Relaxed surfaces of Sr4Ru3O10 (Cmce)

Miller indices refer to the conventional cell with roughly a = 28.7 Å, b = 5.5 Å, c = 5.5 Å. A slab's termination, or an adsorbate's site, needn't be the most stable one. Unless it was free, the lattice is the bulk crystal's, which may come from another functional.

A (111) slab (60 O, 18 Ru and 24 Sr atoms, net moment 34.1 μB), relaxed in r2SCAN with the first 36 atoms held:
102
Lattice="7.7913 0 0 1.9478 14.486 0 0 0 26.9809" pbc="T T F"
Sr 3.896 7.9 11.56
Sr 7.791 7.9 11.56
O 2.224 9.748 11.811
O 5.567 9.748 11.811
Sr 3.896 11.717 12.078
Sr 7.791 11.717 12.078
O 6.209 13.7 12.347
O 9.374 13.7 12.347
Sr 1.948 1.197 12.616
Sr 5.844 1.197 12.616
O 3.62 3.166 12.884
O 8.068 3.167 12.883
Sr 1.948 5.014 13.134
Sr 5.844 5.014 13.134
O 1.948 7.454 13.465
O 5.844 7.454 13.465
O 7.792 9.523 13.467
Ru 1.948 9.453 13.737
Ru 5.844 9.453 13.737
O 3.896 13.487 13.916
O 3.895 9.449 14.015
O 1.948 11.486 14.012
O 5.844 11.486 14.012
Ru 1.948 13.438 14.277
Ru 5.844 13.438 14.277
O 3.896 0.905 14.542
O 7.792 0.905 14.542
O 5.844 2.942 14.54
O 7.792 13.389 14.639
Ru 3.896 2.938 14.818
Ru 7.792 2.938 14.818
O 1.948 2.867 15.087
O 3.896 4.936 15.089
O 7.792 4.936 15.089
Sr 3.896 7.377 15.421
Sr 7.792 7.377 15.421
Sr 7.764 8.718 7.942
O 1.691 10.42 7.941
O 6.086 10.43 7.921
Sr 3.889 12.096 8.345
Sr 7.779 12.202 8.383
O 2.165 14.16 8.431
O 5.637 14.192 8.44
Sr 1.944 1.492 8.943
O 7.647 3.768 8.934
Sr 5.83 1.723 8.961
O 4.027 3.733 8.958
Sr 1.941 5.419 9.451
Sr 5.836 5.431 9.513
O 1.712 7.935 9.602
O 6.061 7.929 9.619
O 3.892 9.824 9.585
Ru 1.972 9.948 9.823
Ru 5.796 9.957 9.823
O 7.776 10.145 10.104
O 7.787 13.888 10.08
O 2.126 11.965 10.183
O 5.65 11.974 10.172
Ru 1.935 13.93 10.375
Ru 5.84 13.926 10.386
O 4.024 1.424 10.646
O 7.656 1.423 10.619
O 1.936 3.305 10.691
O 3.887 14.081 10.694
Ru 3.875 3.439 10.92
Ru 7.8 3.439 10.913
O 5.844 3.496 11.145
O 3.822 5.472 11.181
O 7.859 5.454 11.204
O 6.11 9.259 15.642
O 1.552 9.287 15.699
Sr 3.883 11.196 16.03
Sr 7.766 11.238 16.063
O 5.478 13.133 16.169
O 2.201 13.163 16.176
Sr 1.934 0.59 16.53
Sr 5.878 0.498 16.602
O 4.279 2.407 16.698
O 7.392 2.492 16.686
Sr 1.995 4.507 17.053
Sr 5.803 4.467 17.055
O 1.758 7.02 17.305
O 6.005 7.064 17.425
O 3.871 8.931 17.387
Ru 1.924 9.025 17.575
Ru 5.84 9.011 17.735
O 2.018 10.936 17.922
O 5.784 10.938 18.006
O 7.825 8.983 18.137
O 7.789 12.848 18.128
O 1.913 2.33 18.346
Ru 1.981 12.91 18.286
Ru 5.815 12.888 18.283
O 7.769 0.363 18.447
O 3.925 0.301 18.497
O 3.888 12.888 18.475
Ru 3.934 2.321 18.595
Ru 7.752 2.389 18.557
O 7.801 4.371 18.612
O 3.884 4.135 18.718
O 5.893 2.329 18.973
Sr 7.813 6.7 19.025

A (201) slab (40 O, 12 Ru and 16 Sr atoms, net moment 24 μB), relaxed in r2SCAN:
68
Lattice="5.5092 0 0 -2.7546 15.3754 0 0 0 25.3763" pbc="T T F"
O 1.704 3.623 7.951
O -0.058 12.388 8.019
O -0.058 5.65 8.116
Sr 2.777 6.013 8.174
Ru -0.024 14.214 8.187
Sr 2.739 12.744 8.481
O -1.551 15.156 8.557
O 1.418 15.246 8.624
O 1.418 8.185 8.73
O -1.396 8.19 8.775
Ru 0.196 4.013 8.913
Sr -0.01 10.168 9.279
O 2.751 10.591 9.388
Sr 2.802 2.068 9.549
O -0.039 2.153 9.626
O 3.829 4.379 9.811
Ru 2.743 8.693 9.899
Ru 0.002 0.19 10.078
O 1.025 4.6 10.511
Sr -0.032 6.895 10.549
O 2.713 6.79 10.681
O 2.754 13.583 10.755
Sr 0.049 13.87 11.128
O 1.316 9.148 11.285
O 1.459 0.593 11.401
Ru 2.802 4.932 11.416
O -1.42 9.148 11.377
O 4.201 0.607 11.533
O -0.011 11.559 11.823
Sr 2.779 11.29 11.905
O 2.788 3.045 11.999
Sr -0.023 3.008 12.159
O 4.439 5.362 12.392
Ru 0.004 9.685 12.618
Ru 2.759 1.173 12.758
O 1.685 5.495 12.984
Sr 2.732 7.85 13.217
O 0.033 7.813 13.378
Sr 2.779 14.943 13.471
O -0.011 14.674 13.553
O 1.446 10.251 13.843
O 1.334 1.71 13.999
Ru 0.047 5.926 13.96
O -1.296 10.264 13.975
O 4.071 1.71 14.091
Sr 0.049 12.363 14.248
O 2.754 12.65 14.622
O -0.041 4.068 14.696
Sr 2.722 3.962 14.827
O 3.779 6.258 14.865
Ru 2.756 10.667 15.298
Ru -0.011 2.165 15.477
O 1.074 6.479 15.565
O 2.716 8.705 15.751
Sr 0.048 8.79 15.828
O -0.003 0.267 15.988
Sr 2.745 0.69 16.097
Ru 2.95 6.845 16.464
O 1.359 2.668 16.602
O 4.172 2.673 16.646
O 1.418 10.987 16.752
O -1.551 11.077 16.82
Sr 2.739 13.489 16.895
Sr 0.022 4.845 17.203
Ru -0.024 12.019 17.19
O 2.697 5.208 17.26
O -1.05 7.235 17.426
O -0.058 13.845 17.357

A (111) slab (60 O, 18 Ru and 24 Sr atoms, net moment 36 μB), relaxed in r2SCAN with the first 36 atoms held:
102
Lattice="7.7913 0 0 1.9478 14.486 0 0 0 26.9808" pbc="T T F"
O 6.209 13.7 11.56
O 9.374 13.7 11.56
Sr 1.948 1.197 11.829
Sr 5.844 1.197 11.829
O 3.62 3.166 12.097
O 8.068 3.167 12.096
Sr 1.948 5.014 12.347
Sr 5.844 5.014 12.347
O 1.948 7.454 12.678
O 5.844 7.454 12.678
O 7.792 9.523 12.68
Ru 1.948 9.453 12.95
Ru 5.844 9.453 12.95
O 3.896 13.487 13.129
O 3.895 9.449 13.228
O 1.948 11.486 13.225
O 5.844 11.486 13.225
Ru 1.948 13.438 13.49
Ru 5.844 13.438 13.49
O 3.896 0.905 13.755
O 7.792 0.905 13.755
O 5.844 2.942 13.753
O 7.792 13.389 13.852
Ru 3.896 2.938 14.031
Ru 7.792 2.938 14.031
O 1.948 2.867 14.3
O 3.896 4.936 14.302
O 7.792 4.936 14.302
Sr 3.896 7.377 14.634
Sr 7.792 7.377 14.634
O 1.672 9.224 14.885
O 6.12 9.224 14.884
Sr 3.896 11.193 15.151
Sr 7.792 11.193 15.151
O 2.313 13.176 15.421
O 5.479 13.176 15.421
O 0.152 0.068 7.721
Sr 5.982 1.791 8.205
O 4.022 3.807 8.161
O 7.7 3.759 8.194
Sr 1.876 1.677 8.267
Sr 1.979 5.526 8.662
Sr 5.839 5.519 8.717
O 3.897 9.895 8.813
O 1.937 7.95 9.08
O 5.849 7.933 9.138
Ru 1.989 9.899 9.167
Ru 5.798 9.911 9.182
O 5.754 11.962 9.244
O 7.756 13.975 9.201
O 7.78 9.98 9.329
O 1.99 11.984 9.367
Ru 1.923 13.891 9.455
Ru 5.876 13.801 9.639
O 3.957 1.412 9.686
O 3.875 14.058 9.859
O 7.726 1.461 9.962
O 1.965 3.44 9.957
Ru 3.9 3.451 10.107
Ru 7.805 3.478 10.15
O 5.838 3.459 10.335
O 3.873 5.471 10.425
O 7.831 5.477 10.424
Sr 7.795 7.911 10.75
Sr 3.897 7.929 10.784
O 2.254 9.893 11.055
O 5.516 9.929 11.077
Sr 7.828 11.718 11.207
Sr 3.848 11.836 11.199
Sr 5.892 0.555 15.782
Sr 1.912 0.672 15.774
O 4.223 2.462 15.904
O 7.486 2.498 15.925
Sr 1.944 4.479 16.231
Sr 5.842 4.462 16.197
O 1.909 6.914 16.557
O 5.866 6.92 16.556
O 3.901 8.932 16.646
Ru 1.935 8.912 16.83
Ru 5.84 8.94 16.874
O 7.774 8.95 17.024
O 2.014 10.93 17.019
O 7.812 12.818 17.122
O 5.782 10.979 17.295
Ru 5.811 13.075 17.342
Ru 1.973 12.986 17.526
O 7.75 0.407 17.614
O 3.985 0.428 17.737
O 1.96 2.411 17.651
Ru 3.942 2.479 17.799
Ru 7.751 2.492 17.814
O 3.891 4.458 17.843
O 3.931 12.902 17.78
O 7.803 4.441 17.901
O 5.843 2.496 18.168
Sr 3.901 6.872 18.264
Sr 7.761 6.865 18.318
Sr 7.863 10.714 18.714
O 2.04 8.632 18.787
O 5.718 8.583 18.82
Sr 3.757 10.6 18.776
O 1.797 12.323 19.259
